Relaxed structures: amorphous SiO2/HfO2 with an oxide layer of 50% B and 50% Ga

Each slab has the added oxide between SiO2 below and HfO2 above. Learned potentials melted, quenched and relaxed it. DFT then relaxed only its middle, for up to 12 steps.

A slab (B4Ga4Hf24O108Si24), relaxed in r2SCAN:
164
Lattice="10.5 0 0 0 10.5 0 0 0 29" pbc="T T F"
O 7.79 6.24 5.506
O 10.41 6.859 5.497
O 4.939 6.402 5.558
O 6.233 4.165 5.731
O 9.533 4.225 5.837
O 2.525 7.428 5.881
O 0.733 9.463 5.868
O 2.498 0.951 6.046
O 7.831 2.153 6.128
Si 6.339 5.727 6.062
Si 9.263 5.832 6.089
O 10.414 1.648 6.153
Si 0.988 7.881 6.217
O 5.089 1.95 6.29
Si 1.001 0.464 6.494
Si 6.422 2.822 6.599
Si 9.294 2.764 6.562
Si 3.802 6.824 6.673
Si 3.625 1.691 6.958
O 2.949 3.075 7.445
O 4.55 7.909 7.638
O 3.467 5.588 7.707
O 6.349 5.993 7.668
O 9.305 6.053 7.713
O 0.857 7.606 7.819
O 0.977 0.293 8.1
O 1.061 4.887 8.056
O 7.126 8.416 8.143
O 3.947 0.714 8.191
O 9.174 3.035 8.186
O 6.599 3.22 8.186
Si 2.572 4.368 8.319
Si 0.24 6.236 8.449
Si 5.906 7.375 8.373
O 9.079 9.995 8.832
O 6.504 0.295 8.936
Si 7.905 3.385 9.163
Si 7.565 9.588 9.162
Si 0.127 10.239 9.335
Si 4.888 0.336 9.417
O 2.935 4.069 9.847
O 7.927 4.865 9.838
O 5.728 7.243 9.996
O 1.177 9.136 9.961
O 4.08 9.536 10.011
O 0.254 6.426 10.072
O 7.832 2.364 10.431
O 10.478 0.886 10.457
O 4.767 1.461 10.572
O 7.5 9.074 10.688
Si 2.614 9.328 10.752
Si 6.555 7.877 11.265
Si 2.546 3.837 11.394
Si 8.072 5.231 11.422
O 2.362 0.265 11.49
Si 1.031 1.159 11.644
O 1.422 2.708 11.581
Si 0.387 5.937 11.637
O 2.775 8.078 11.725
O 9.616 4.958 11.825
O 7.543 6.701 11.79
O 1.816 5.195 11.887
Si 7.615 2.584 12.029
Si 4.75 1.919 12.101
O 3.892 3.297 12.166
O 7.252 4.137 12.28
O 5.712 8.573 12.45
O 6.306 1.801 12.569
O 8.922 2.107 12.801
O 0.22 6.995 12.848
O 0.34 0.748 13.038
O 4.19 0.87 13.267
Ga 3.226 7.46 13.316
B 9.727 1.308 13.551
O 3.923 5.832 13.634
Hf 5.386 9.725 14.07
Si 0.301 7.288 14.468
B 3.697 1.315 14.608
O 2.406 1.965 14.624
O 1.894 7.604 14.67
O 4.178 8.376 14.65
O 9.927 8.607 14.746
O 9.445 1.076 14.859
B 3.057 3.129 14.881
B 3.581 5.457 14.877
O 4.418 2.716 14.95
O 2.668 4.384 15.011
O 7.025 9.707 15.053
O 4.089 0.338 15.51
O 7.213 2.799 15.548
O 10.398 6.15 15.546
Hf 8.787 9.718 15.852
O 3.957 6.073 16.046
Ga 8.83 2.363 16.133
Ga 3.116 7.942 16.223
Ga 5.653 2.801 16.344
O 8.865 0.797 17.143
O 9.683 3.6 17.148
O 4.694 8.756 17.3
O 2.124 9.311 17.251
Hf 0.188 5.587 17.45
O 2.005 6.82 17.432
O 5.169 4.158 17.537
Hf 3.689 0.134 17.619
O 8.746 8.801 17.625
O 5.2 1.565 17.734
O 1.814 4.283 17.737
Hf 3.502 5.368 18.008
O 2.433 1.479 18.251
O 8.814 5.698 18.256
O 0.184 7.068 19.025
Hf 1.739 8.31 19.019
Hf 8.839 0.347 19.051
O 7.494 2.017 19.056
Hf 8.805 3.665 19.074
O 6.745 7.014 19.135
Hf 1.49 2.866 19.196
Hf 5.598 3.006 19.208
O 3.692 6.983 19.247
Hf 8.637 7.541 19.163
Hf 5.306 8.267 19.156
O 10.183 1.926 19.288
O 3.625 4.013 19.61
O 0.017 9.646 19.617
O 3.612 9.709 19.56
O 7.165 9.664 19.642
O 0.11 4.435 19.664
O 6.965 4.372 19.683
O 1.811 3.134 21.262
O 5.309 3.133 21.262
O 8.809 3.133 21.264
O 1.808 8.383 21.264
O 5.31 8.384 21.266
O 8.809 8.384 21.266
O 1.811 0.409 21.458
O 5.312 0.408 21.458
O 8.809 0.407 21.463
O 1.813 5.659 21.456
O 5.309 5.658 21.459
O 8.81 5.657 21.462
Hf 0.061 4.545 21.747
Hf 3.561 4.544 21.747
Hf 7.059 4.545 21.747
Hf 3.56 9.796 21.747
Hf 0.06 9.794 21.75
Hf 7.06 9.794 21.752
Hf 1.811 1.881 22.846
Hf 5.311 1.879 22.846
Hf 8.81 1.88 22.847
Hf 1.812 7.129 22.846
Hf 5.31 7.129 22.848
Hf 8.811 7.129 22.848
O 0.061 3.171 23.217
O 3.56 3.173 23.219
O 7.056 3.171 23.218
O 0.06 8.419 23.22
O 3.556 8.423 23.218
O 7.06 8.422 23.223
O 0.061 0.732 23.273
O 3.562 0.733 23.272
O 7.059 0.732 23.277
O 0.063 5.979 23.271
O 3.561 5.982 23.275
O 7.059 5.983 23.272

A slab (B4Ga4Hf24O108Si24), relaxed in r2SCAN:
164
Lattice="10.5 0 0 0 10.5 0 0 0 29" pbc="T T F"
O 8.519 3.264 5.531
O 7.074 5.351 5.461
O 4.987 6.878 5.62
O 9.658 9.838 5.652
O 0.181 1.954 5.8
O 0.359 4.674 5.812
O 10.15 7.222 5.823
O 5.812 2.971 5.899
O 3.707 4.437 5.935
O 2.232 6.563 5.89
O 7.643 7.976 5.901
Si 7.146 3.866 6.129
Si 6.57 6.749 6.111
Si 9.993 3.36 6.223
Si 3.713 6.039 6.283
Si 9.18 8.419 6.328
Si 0.732 6.16 6.392
Si 0.029 0.477 6.452
O 3.584 1.677 6.544
Si 4.358 3.107 6.632
O 1.559 10.446 6.66
Si 2.772 0.63 7.502
O 6.54 6.491 7.699
O 9.819 3.483 7.834
O 7.267 3.893 7.754
O 9.779 0.637 7.896
O 3.912 6.239 7.887
O 9.44 8.628 7.947
O 0.684 6.24 8.022
O 3.672 9.899 8.104
O 4.418 3.445 8.203
O 2.139 1.494 8.73
Si 8.556 4.02 8.709
Si 5.299 6.483 8.711
O 8.817 5.601 9.032
Si 9.726 9.904 8.972
Si 10.257 6.276 9.34
O 5.161 7.977 9.345
Si 4.287 9.33 9.525
O 5.584 5.243 9.726
Si 4.736 3.832 9.756
O 0.6 10.132 9.772
O 8.46 10.239 9.899
O 5.148 0.072 10.061
Si 1.333 1.078 10.069
O 8.492 3.182 10.111
O 10.039 7.693 10.157
O 0.455 2.375 10.368
O 0.519 5.331 10.4
O 5.458 2.596 10.555
O 3.408 4.307 10.59
O 3.201 8.945 10.691
Si 9.617 2.707 11.198
Si 5.489 1.103 11.263
O 2.086 0.657 11.447
Si 8.373 0.015 11.489
O 6.913 0.55 11.837
Si 10.082 8.032 11.767
Si 2.326 9.601 11.886
O 9.286 1.298 11.966
Si 0.306 5.229 11.999
Si 3.329 4.799 12.136
O 0.985 8.737 12.11
O 8.893 9.097 12.12
O 9.915 3.889 12.276
O 4.536 0.95 12.522
O 4.235 6.111 12.55
O 10.018 6.576 12.498
O 1.798 5.122 12.591
O 3.935 3.607 12.994
O 2.938 9.56 13.423
B 4.696 6.187 13.847
Ga 4.037 0.528 14.188
O 5.749 5.44 14.32
Ga 4.019 3.283 14.708
O 2.758 1.851 14.802
O 4.011 6.955 14.761
O 9.505 9.517 14.773
O 0.417 2.304 14.877
O 0.852 7.857 14.872
O 5.328 1.946 14.977
B 1.683 2.708 15.032
B 0.208 9.003 15.127
Hf 2.774 8.381 15.173
O 7.886 1.359 15.338
O 2.058 4.015 15.371
Hf 9.762 0.871 15.496
O 4.199 9.87 15.65
O 1.002 9.968 15.864
Si 6.566 1.961 16.001
Ga 5.765 5.118 16.092
O 4.187 4.207 16.331
O 6.866 3.529 16.474
B 2.75 4.353 16.687
O 6.216 1.039 17.34
O 2.402 5.604 17.314
O 2.752 8.393 17.264
O 9.618 0.546 17.485
O 6.606 5.93 17.459
O 9.793 3.222 17.624
O 2.266 3.315 17.597
O 6.289 8.763 17.612
O 9.798 5.697 17.689
O 9.759 8.546 17.708
Hf 4.427 9.712 17.752
O 2.726 0.451 17.887
Hf 8.169 4.49 17.937
Hf 1.075 9.622 17.975
Hf 8.045 9.553 18.082
Ga 0.757 4.345 18.204
Hf 2.805 6.768 18.979
Hf 6.129 7.062 19.128
O 4.38 8.156 19.103
Hf 9.697 1.823 19.162
Hf 2.681 2.012 19.154
O 4.46 2.917 19.201
O 7.825 2.92 19.176
Hf 9.822 7.054 19.158
Hf 6.057 1.867 19.256
O 1.167 8.079 19.277
O 7.977 8.106 19.433
O 4.727 0.29 19.531
O 0.766 0.345 19.562
O 7.977 0.374 19.575
O 0.874 2.902 19.593
O 1.02 5.603 19.608
O 8 5.601 19.606
O 4.517 5.741 19.574
O 2.727 1.512 21.248
O 6.232 1.509 21.248
O 2.726 6.763 21.25
O 6.231 6.76 21.245
O 9.732 6.76 21.245
O 9.729 1.512 21.251
O 2.73 4.234 21.445
O 6.23 4.232 21.438
O 9.731 4.232 21.447
O 2.729 9.485 21.447
O 6.231 9.481 21.441
O 9.729 9.483 21.442
Hf 0.978 0.099 21.734
Hf 4.481 0.097 21.73
Hf 7.98 0.099 21.732
Hf 0.981 5.349 21.733
Hf 4.48 5.347 21.729
Hf 7.981 5.347 21.728
Hf 2.73 2.761 22.834
Hf 6.23 2.761 22.831
Hf 9.729 2.761 22.837
Hf 2.729 8.011 22.835
Hf 6.23 8.009 22.831
Hf 9.729 8.01 22.831
O 0.98 1.466 23.208
O 4.479 1.464 23.203
O 7.98 1.466 23.207
O 0.978 6.716 23.208
O 4.482 6.714 23.203
O 7.981 6.715 23.201
O 0.98 3.909 23.261
O 4.481 3.906 23.256
O 7.976 3.909 23.258
O 0.977 9.159 23.259
O 4.481 9.156 23.257
O 7.979 9.157 23.258

A slab (B4Ga4Hf24O108Si24), relaxed in r2SCAN:
164
Lattice="10.5 0 0 0 10.5 0 0 0 29" pbc="T T F"
O 1.726 0.815 5.487
O 8.563 4.352 5.541
O 8.873 7.211 5.621
O 9.904 9.843 5.609
O 4.494 1.259 5.686
O 7.326 1.817 5.811
O 9.898 2.016 5.846
O 2.766 3.223 5.869
Si 0.227 0.651 6.15
O 5.592 3.574 6.093
O 6.58 5.995 6.15
Si 2.967 1.622 6.18
Si 8.563 2.838 6.227
Si 8.208 5.837 6.197
Si 5.797 2.002 6.354
O 1.761 5.754 6.373
Si 9.53 8.482 6.436
Si 2.728 4.519 6.822
Si 5.654 4.928 6.958
O 0.451 7.987 6.99
O 4.114 5.325 7.084
Si 1.43 6.865 7.524
O 8.553 8.902 7.65
O 0.432 0.506 7.765
O 2.876 1.287 7.774
O 8.455 3.114 7.841
O 8.64 5.703 7.768
O 5.712 1.647 7.925
O 2.188 3.916 8.238
O 2.737 7.598 8.155
O 6.353 4.644 8.404
Si 7.969 4.474 8.615
Si 1.719 0.686 8.749
O 0.811 6.047 8.776
Si 8.082 9.222 9.147
O 6.681 10.021 9.067
Si 5.984 0.946 9.336
O 2.341 9.792 9.334
Si 1.35 4.683 9.447
Si 2.987 8.345 9.591
O 7.921 7.767 9.794
O 0.013 4.007 10.047
O 9.115 10.092 10.019
O 4.566 0.729 10.073
O 1.367 1.502 10.093
O 8.064 4.402 10.204
O 4.509 8.14 10.259
O 6.913 1.786 10.392
O 2.098 7.662 10.774
O 2.103 5.051 10.854
Si 9.413 4.647 11.054
Si 8.14 7.337 11.329
O 9.331 6.236 11.39
O 4.133 2.877 11.488
Si 4.261 1.278 11.573
Si 9.269 10.033 11.637
Si 1.369 0.981 11.653
Si 2.456 6.394 11.685
O 6.612 6.929 11.735
Si 5.076 7.453 11.67
O 4.11 6.069 11.816
O 0.343 10.236 11.88
Si 7.01 1.565 12.01
O 2.892 0.559 12.072
O 8.69 8.613 12.165
O 8.337 0.678 12.325
O 5.594 0.871 12.46
O 9.447 3.939 12.489
O 0.818 2.144 12.573
Ga 4.042 4.164 12.706
O 7.143 2.927 12.858
O 4.778 8.323 12.984
O 2.02 6.701 13.189
Si 8.251 3.846 13.595
O 2.45 4.107 13.589
O 0.852 8.574 13.933
O 5.215 4.318 14.014
O 7.817 5.319 14.017
B 1.917 7.773 14.059
Ga 0.141 2.226 14.192
O 8.973 2.972 14.803
B 2.206 3.957 14.89
O 9.947 0.672 15.032
Hf 5.037 8.276 14.981
O 6.988 8.309 15.01
O 2.863 7.951 15.088
Ga 0.605 9.787 15.225
O 1.379 2.937 15.352
Hf 7.474 6.501 15.564
O 5.319 6.468 15.683
O 2.162 0.093 15.774
O 9.431 6.897 15.801
O 4.135 2.45 15.924
Hf 4.92 4.287 15.878
O 2.788 4.802 15.876
Hf 8.691 1.524 16.51
O 6.88 4.45 16.482
B 10.496 7.163 16.537
O 0.585 8.434 16.649
O 6.902 0.864 16.797
O 4.613 9.406 16.767
Hf 2.709 1.641 16.964
Hf 2.709 8.747 17.099
O 0.512 6.179 17.396
O 9.617 0.31 17.7
O 7.513 6.747 17.825
O 8.956 3.015 17.883
O 1.566 3.112 17.889
Hf 2.517 5.136 17.908
O 3.06 7.017 17.944
Hf 5.815 0.104 18.217
O 4.221 4.175 18.179
O 2.041 10.257 18.245
Hf 7.67 4.698 18.296
O 4.192 1.411 18.418
B 7.74 7.969 18.51
O 6.763 8.861 18.805
O 9.048 8.177 18.925
Hf 0.252 10.071 19.129
Hf 0.055 3.24 19.184
Hf 10.391 6.676 19.307
Ga 5.098 2.909 19.373
O 9.26 4.99 19.447
O 6.406 1.468 19.611
O 6.376 4.402 19.634
O 1.287 4.968 19.63
O 1.064 8.257 19.701
O 0.691 1.415 19.754
O 5.13 3.092 21.335
O 10.381 3.092 21.329
O 5.128 6.595 21.336
O 10.379 6.594 21.331
O 5.127 10.093 21.336
O 10.378 10.092 21.33
O 2.409 3.093 21.529
O 7.658 3.094 21.533
O 2.407 6.593 21.53
O 7.656 6.596 21.534
O 2.406 10.094 21.53
O 7.655 10.094 21.533
Hf 1.295 1.344 21.813
Hf 6.544 1.344 21.821
Hf 1.296 4.842 21.814
Hf 6.546 4.844 21.82
Hf 1.294 8.343 21.814
Hf 6.543 8.345 21.823
Hf 3.881 3.092 22.92
Hf 9.133 3.093 22.917
Hf 3.879 6.592 22.92
Hf 9.132 6.594 22.917
Hf 3.878 10.093 22.92
Hf 9.132 10.093 22.917
O 2.734 1.344 23.343
O 5.175 1.343 23.293
O 7.986 1.344 23.346
O 10.427 1.344 23.285
O 2.735 4.843 23.344
O 5.176 4.843 23.29
O 7.988 4.846 23.345
O 10.427 4.841 23.285
O 2.734 8.343 23.342
O 5.175 8.343 23.295
O 7.987 8.345 23.346
O 10.427 8.344 23.288

A slab (B4Ga4Hf24O108Si24), relaxed in r2SCAN:
164
Lattice="10.5 0 0 0 10.5 0 0 0 29" pbc="T T F"
O 9.453 1.031 5.49
O 2.692 1.472 5.503
O 0.976 9.902 5.482
O 3.265 4.152 5.725
O 4.354 6.725 5.748
O 9.105 8.671 5.689
O 3.424 9.337 5.675
O 8.498 3.562 5.872
Si 9.963 10.041 6.002
O 0.69 3.065 6.12
Si 2.359 10.477 6.097
O 5.934 4.643 6.16
O 8.193 6.123 6.216
Si 9.647 2.476 6.285
Si 2.338 2.895 6.253
Si 4.397 5.188 6.363
Si 4.208 8.184 6.495
Si 7.524 4.675 6.6
Si 8.807 7.499 6.822
O 5.645 8.907 6.774
O 9.979 10.101 7.624
O 2.252 0.192 7.729
O 10.143 7.243 7.685
O 9.347 2.107 7.848
O 2.799 2.696 7.809
O 3.351 7.867 7.848
O 3.961 5.355 7.931
O 7.769 8.031 7.929
O 7.481 0.161 7.976
Si 6.704 9.219 7.959
O 7.533 4.379 8.186
Si 9.003 0.622 8.405
Si 2.952 1.328 8.674
Si 3.072 6.487 8.684
O 1.5 6.109 8.817
O 4.458 0.77 8.938
Si 0.164 6.918 9.125
O 5.967 9.15 9.408
O 9.215 0.489 10.006
O 9.582 6.064 9.956
O 0.569 8.215 10.037
O 2.216 1.644 10.097
Si 4.949 10.201 10.059
O 3.563 6.691 10.22
O 3.742 9.322 10.684
O 5.587 0.494 11.303
Si 3.592 7.854 11.318
Si 9.163 6.058 11.498
Si 9.398 0.462 11.599
Si 2.453 2.193 11.597
Si 0.591 8.325 11.648
O 3.904 2.906 11.694
O 7.603 6.559 11.663
O 5.604 4.891 11.943
O 1.394 3.318 12.127
O 9.456 4.576 12.083
O 10.455 9.782 12.05
O 9.848 1.895 12.164
O 4.943 7.461 12.225
O 2.152 7.975 12.156
O 7.956 0.28 12.329
O 10.119 7.162 12.265
Si 6.154 6.34 12.362
O 2.513 0.808 12.473
Si 6.475 0.854 12.574
Si 5.054 3.536 12.598
Si 10.345 3.344 12.664
O 6.245 2.453 12.853
B 2.486 0.521 13.795
O 5.96 0.11 13.936
O 6.566 6.279 13.969
O 4.418 3.987 14.062
O 10.228 3.505 14.272
O 7.501 8.433 14.261
O 2.738 9.769 14.305
B 7.617 7.077 14.384
O 2.202 1.57 14.631
O 3.487 6.197 14.633
B 4.203 5.074 14.851
O 8.735 6.541 14.944
Si 6.426 9.438 14.926
Hf 3.265 8.126 15.196
O 8.514 1.349 15.466
O 5.14 8.631 15.467
Ga 9.467 2.86 15.738
O 4.74 4.885 16.16
O 7.186 10.004 16.274
B 7.944 0.638 16.438
Ga 1.927 1.553 16.352
O 1.593 8.037 16.432
O 0.771 5.345 16.75
Hf 9.391 6.125 16.707
Ga 4.886 3.154 16.827
O 0.452 2.524 16.892
O 5.907 1.723 16.977
O 8.736 4.094 17.015
O 3.845 7.294 17.3
O 3.283 2.334 17.382
Ga 2.153 6.396 17.393
O 7.516 6.439 17.478
O 1.777 0.189 17.604
O 8.181 0.927 17.792
Hf 5.553 6.203 17.759
O 9.576 7.878 17.867
Hf 0.878 8.934 18.247
Hf 0.713 3.887 18.351
O 5.705 4.236 18.358
O 2.596 4.792 18.367
O 5.919 8.012 18.684
Hf 6.117 0.958 18.758
O 9.88 5.33 18.948
O 4.537 10.151 18.932
O 1.915 7.349 19.027
Hf 8.183 4.29 19.114
Hf 7.883 7.918 19.12
Hf 2.982 0.975 19.187
O 9.789 2.837 19.42
Hf 3.884 8.15 19.389
Hf 9.081 0.98 19.545
O 10.101 9.862 19.46
O 4.654 2.174 19.572
Hf 3.986 4.123 19.59
O 4.477 6.144 19.6
O 7.282 2.442 19.78
O 2.003 2.745 19.78
O 2.213 9.644 19.832
O 7.332 9.902 19.763
O 7.344 6.076 19.88
O 3.177 0.92 21.448
O 8.427 0.919 21.45
O 3.176 4.414 21.446
O 3.175 7.919 21.444
O 8.424 7.917 21.449
O 8.426 4.416 21.451
O 0.649 0.922 21.645
O 5.899 0.915 21.638
O 0.647 4.418 21.642
O 5.898 4.412 21.643
O 0.647 7.919 21.644
O 5.897 7.913 21.64
Hf 1.766 2.67 21.933
Hf 7.016 2.664 21.931
Hf 1.761 6.168 21.928
Hf 7.012 6.163 21.932
Hf 1.763 9.67 21.93
Hf 7.014 9.665 21.931
Hf 4.431 0.913 23.032
Hf 9.679 0.919 23.035
Hf 4.428 4.411 23.032
Hf 9.679 4.416 23.035
Hf 4.425 7.913 23.029
Hf 9.676 7.917 23.034
O 3.135 2.668 23.408
O 8.385 2.667 23.408
O 3.131 6.169 23.399
O 8.381 6.17 23.407
O 3.133 9.665 23.403
O 8.382 9.667 23.406
O 0.327 2.67 23.461
O 5.577 2.66 23.457
O 0.323 6.166 23.457
O 5.572 6.162 23.456
O 0.324 9.669 23.456
O 5.575 9.664 23.453

A slab (B4Ga4Hf24O108Si24), relaxed in r2SCAN:
164
Lattice="10.5 0 0 0 10.5 0 0 0 29" pbc="T T F"
O 9.097 1.572 5.368
O 8.231 4.339 5.457
O 7.171 6.848 5.458
O 8.261 9.441 5.514
O 0.413 10.182 5.758
Si 9.341 0.075 6.019
O 5.529 4.785 6.129
Si 7.1 5.345 6.139
Si 7.196 8.347 6.146
O 3.192 10.084 6.109
Si 8.939 3.014 6.16
O 5.653 8.899 6.164
O 5.599 0.946 6.343
O 2.897 3.779 6.582
O 10.487 3.394 6.671
Si 4.717 10.113 6.729
Si 1.708 10.411 6.741
O 1.726 1.472 7.18
O 7.702 2.66 7.184
Si 1.526 3.075 7.245
Si 4.393 4.19 7.187
Si 6.295 1.896 7.481
O 9.164 0.213 7.637
O 7.541 5.536 7.698
O 7.702 8.119 7.676
O 5.116 2.912 7.883
O 1.435 9.415 7.998
O 4.487 10.1 8.338
O 4.138 5.215 8.42
O 0.922 6.405 8.548
Si 7.386 6.855 8.642
O 6.744 0.899 8.672
O 1.603 3.578 8.778
O 3.172 7.56 8.894
Si 1.612 7.985 8.91
Si 8.28 0.438 8.958
O 5.848 6.997 9.141
Si 1.108 5 9.37
Si 4.337 6.517 9.408
O 9.034 1.753 9.65
O 8.37 7.045 9.9
Si 4.222 10.361 9.943
O 8.141 9.694 9.953
O 2.68 0.267 10.334
O 10.293 4.348 10.345
O 0.979 8.271 10.373
O 5.141 1.018 10.578
Si 9.88 2.603 10.722
O 1.986 5.282 10.71
O 4.516 9.01 10.728
O 0.856 2 10.774
Si 8.084 8.357 10.871
O 4.427 6.509 11.046
Si 2.116 1.288 11.493
O 6.715 8.053 11.633
Si 5.085 7.882 11.726
Si 0.771 5.003 11.766
Si 0.311 7.991 11.844
O 3.339 2.261 11.918
O 9.305 8.552 11.889
Si 4.884 1.69 12.049
O 9.12 2.788 12.095
O 0.156 6.408 12.148
O 6.007 2.802 12.275
O 1.508 0.64 12.842
O 0.826 3.923 12.867
O 1.124 8.63 13.052
O 4.92 0.549 13.201
O 4.698 8.115 13.25
Ga 6.8 3.153 13.832
O 8.159 4.72 13.939
Si 1.094 10.007 13.93
Hf 9.666 3.387 13.963
O 8.182 1.985 14.476
Hf 5.095 9.609 14.542
O 10.114 10.356 14.502
O 6.986 9.703 14.916
O 5.776 3.954 15
O 2.125 9.864 15.14
O 0.256 4.375 15.326
B 8.14 5.138 15.342
O 2.694 3.445 15.417
Hf 8.521 0.264 15.567
O 8.069 6.435 15.681
O 4.401 0.459 16.015
Ga 4.39 3.56 15.976
O 8.366 4.094 16.179
Si 1.636 4.379 16.179
O 4.304 8.389 16.167
O 2.309 5.764 16.734
B 5.14 1.107 16.978
O 9.413 1.506 17.029
Hf 2.795 9.767 17.043
B 4.915 7.719 17.17
O 8.941 9.438 17.215
Ga 9.557 3.324 17.278
Hf 8.328 7.465 17.347
O 4.659 2.327 17.384
O 4.36 4.741 17.417
O 6.313 0.607 17.452
O 0.973 3.596 17.508
O 6.23 7.934 17.538
B 3.329 5.704 17.783
O 10.098 6.969 17.926
O 1.38 0.41 18.034
O 4.234 6.926 18.077
O 2.084 8.286 18.073
Hf 9.815 0.196 18.653
O 6.66 3.622 18.669
O 3.848 10.468 18.736
O 9.384 3.811 19.026
O 7.672 6.453 19.047
Hf 4.652 3.695 19.133
O 2.727 5.241 19.057
Hf 0.91 7.37 19.299
Ga 5.89 7.166 19.389
Hf 6.188 0.276 19.451
O 8.121 0.517 19.465
Hf 1.111 3.86 19.534
O 2.863 2.656 19.573
Hf 2.338 0.792 19.748
Hf 7.725 4.565 19.833
O 0.113 9.136 19.926
O 0.398 1.841 19.982
O 5.343 1.956 20.126
O 5.48 5.448 20.092
O 5.657 8.893 20.051
O 0.281 5.578 20.155
O 1.498 0.287 21.699
O 6.75 0.295 21.706
O 1.501 3.791 21.7
O 6.751 3.785 21.706
O 1.5 7.289 21.704
O 6.75 7.289 21.705
O 4.223 0.291 21.895
O 9.472 0.289 21.895
O 4.223 3.788 21.898
O 9.473 3.791 21.897
O 4.224 7.289 21.899
O 9.472 7.29 21.898
Hf 0.087 2.04 22.181
Hf 5.34 2.04 22.191
Hf 0.088 5.541 22.187
Hf 5.337 5.538 22.189
Hf 0.088 9.04 22.185
Hf 5.337 9.041 22.186
Hf 2.751 0.288 23.284
Hf 8.003 0.289 23.289
Hf 2.751 3.787 23.287
Hf 8.003 3.788 23.29
Hf 2.752 7.288 23.288
Hf 8.002 7.289 23.289
O 1.457 2.04 23.654
O 3.898 2.037 23.713
O 6.708 2.042 23.669
O 9.151 2.038 23.71
O 1.457 5.54 23.662
O 3.899 5.538 23.713
O 6.708 5.541 23.661
O 9.149 5.539 23.712
O 1.457 9.043 23.659
O 3.898 9.039 23.71
O 6.707 9.043 23.659
O 9.149 9.04 23.713

A slab (B4Ga4Hf24O108Si24), relaxed in r2SCAN:
164
Lattice="10.5 0 0 0 10.5 0 0 0 29" pbc="T T F"
O 8.393 4.509 5.346
O 8.244 7.063 5.336
O 7.973 9.884 5.421
O 0.347 5.81 5.557
O 7.394 2.097 5.688
O 5.726 4.216 5.821
O 3.001 4.612 5.85
Si 9.213 5.822 5.872
O 9.852 1.128 6.024
Si 7.237 3.66 6.125
Si 8.248 0.815 6.197
Si 8.273 8.459 6.177
O 0.649 3.451 6.268
Si 1.443 4.853 6.361
O 4.195 2.248 6.457
Si 4.308 3.884 6.544
O 9.821 8.393 6.614
Si 0.405 1.994 6.904
O 1.873 1.411 7.155
O 1.326 9.439 7.424
Si 3.43 1.327 7.545
O 9.158 5.789 7.499
O 7.431 8.527 7.593
O 3.8 10.243 7.649
O 7.485 3.846 7.737
O 7.784 0.582 7.75
O 1.698 5.361 7.891
Si 0.031 8.687 8.017
O 4.382 4.26 8.148
O 3.086 7.684 8.211
O 10.147 2.132 8.3
Si 2.68 9.255 8.272
Si 8.338 4.94 8.595
Si 7.905 9.722 8.631
Si 1.965 6.646 8.83
O 0.535 7.417 8.887
O 3.798 1.893 9.017
O 9.495 9.501 8.961
Si 3.529 3.454 9.354
Si 0.21 3.091 9.545
O 1.853 3.47 9.47
O 9.581 4.261 9.483
O 7.57 5.877 9.636
O 6.823 9.618 9.793
O 2.186 9.652 9.799
O 2.286 6.288 10.395
O 4.371 3.913 10.641
O 0.097 2.342 10.981
Si 7.704 6.092 11.254
Si 1.598 9.451 11.312
Si 6.902 9.227 11.355
O 7.467 7.701 11.495
O 0.218 8.621 11.532
O 6.168 2.243 11.659
O 7.843 0.017 11.845
Si 5.525 3.774 11.77
O 6.656 4.939 11.795
Si 2.762 6.862 11.843
O 9.167 5.899 11.922
O 1.488 0.383 12.039
O 2.708 8.483 12.018
O 4.249 6.486 12.198
O 5.54 9.235 12.171
Si 0.985 1.9 12.261
O 2.243 2.921 12.424
Si 7.272 1.396 12.488
Ga 10.251 7.191 12.515
O 8.348 2.522 12.877
O 1.589 6.362 13.03
O 4.71 3.751 13.172
Ga 5 7.821 13.226
Si 3.385 2.896 13.574
O 0.173 2.019 13.675
O 3.782 1.334 13.769
O 6.811 0.752 13.968
O 6.312 6.847 14.044
Si 9.334 2.829 14.131
O 9.892 7.626 14.329
O 9.545 4.388 14.396
B 2.002 6.444 14.437
O 4.595 9.063 14.621
O 3.226 6.934 14.69
B 10.492 8.817 14.93
Hf 5.019 0.509 14.961
O 2.915 3.541 14.981
B 6.322 6.056 15.094
O 9.67 9.86 15.144
Ga 8.242 0.36 15.22
O 1.315 8.869 15.229
O 8.613 2.167 15.471
O 1.192 6.109 15.477
Hf 9.56 5.906 15.632
O 5.253 5.472 15.809
O 7.509 5.882 15.828
O 5.255 2.311 15.925
Hf 3.195 8.543 15.95
Hf 4.096 3.901 16.499
O 6.997 0.193 16.564
O 3.84 10.489 16.612
O 10.363 4.727 17.151
O 9.942 7.301 17.247
Hf 6.836 2.314 17.295
O 4.526 7.614 17.277
O 2.737 4.951 17.645
Hf 6.27 6.026 17.718
O 5.861 3.983 17.795
Hf 1.129 6.278 17.809
O 7.19 7.897 17.86
O 2.066 8.249 17.89
Ga 3.964 0.851 18.287
O 3.475 2.63 18.32
O 8.452 2.447 18.359
O 8.055 5.458 18.488
Hf 6.916 9.778 18.513
O 5.789 1.16 18.576
B 1.822 9.392 18.714
Hf 9.505 3.99 18.883
Hf 8.834 7.388 19.048
O 3.022 9.954 19.108
Hf 3.963 7.813 19.188
O 0.651 9.674 19.233
O 5.232 6.252 19.441
O 0.883 3.095 19.462
Hf 2.634 4.084 19.494
O 10.436 5.917 19.46
O 8.519 9.46 19.48
O 2.355 6.31 19.718
O 5.481 9.204 19.722
O 7.55 6.907 20.607
O 9.283 3.846 20.945
O 9.86 7.866 20.851
O 4.125 4.298 21.091
O 6.756 0.916 21.2
O 9.463 1.021 21.229
O 6.653 4.363 21.21
O 4.192 7.768 21.215
Hf 0.05 9.828 21.165
O 4.143 0.918 21.251
O 1.371 4.391 21.434
Hf 0.701 6.387 21.417
Hf 5.633 2.645 21.587
Hf 5.739 6.178 21.617
Hf 0.3 2.589 21.694
O 1.443 0.732 21.759
Hf 5.54 9.857 21.93
O 1.464 8.335 21.964
Hf 8.314 7.599 22.288
O 6.338 8.126 22.419
Hf 8.225 4.291 22.612
O 9.617 6.024 22.624
Hf 2.919 4.394 22.736
O 9.053 9.499 22.727
Hf 8.093 0.978 22.765
Hf 3.018 1.114 22.898
Hf 3.159 7.74 22.873
O 4.266 2.715 23.127
O 6.987 2.73 23.095
O 4.344 6.006 23.136
O 7.188 5.965 23.114
O 9.462 2.648 23.247
O 1.889 6.149 23.178
O 1.788 2.724 23.299
O 3.72 9.695 23.322
O 6.476 0.035 23.505
